Relaxed structures from a DFT study of gaseous Hf(NMe2)(OH)3; name: (dimethylamido)trihydroxohafnium

They can include metastable forms and fragments. An ion may have rearranged or come apart. Learned potentials proposed many of the starting structures.

The neutral form of Hf(NMe2)(OH)3 (2 C, 9 H, 1 Hf, 1 N and 3 O atoms, singlet), relaxed in ωB97X-D3(BJ):
16
pbc="F F F"
Hf 0.785 1.091 -0.021
C -0.458 -1.514 -1.064
N -0.367 -0.587 0.047
C -1.202 -0.966 1.17
H -0.154 -2.538 -0.768
H 0.204 -1.2 -1.887
H -1.489 -1.577 -1.466
H -1.086 -0.248 1.997
H -2.275 -0.997 0.895
H -0.932 -1.968 1.559
O 1.187 1.548 1.823
H 1.497 2.027 2.587
O 2.328 0.661 -1.12
H 3.119 0.758 -1.643
O -0.194 2.556 -0.854
H -0.965 2.951 -1.254

The cation of Hf(NMe2)(OH)3 (2 C, 9 H, 1 Hf, 1 N and 3 O atoms, charge +1, doublet), relaxed in ωB97X-D3(BJ):
16
pbc="F F F"
Hf 0.798 1.261 0.057
C -0.541 -1.334 -1.229
N -0.397 -0.63 0.02
C -1.063 -1.207 1.158
H 0.032 -2.279 -1.172
H -0.16 -0.737 -2.069
H -1.599 -1.601 -1.402
H -0.74 -0.723 2.089
H -2.155 -1.064 1.036
H -0.883 -2.296 1.201
O 0.828 1.724 1.904
H 0.953 2.123 2.766
O 2.453 0.694 -0.691
H 3.346 0.579 -1.019
O -0.235 2.395 -1.066
H -0.637 3.094 -1.583
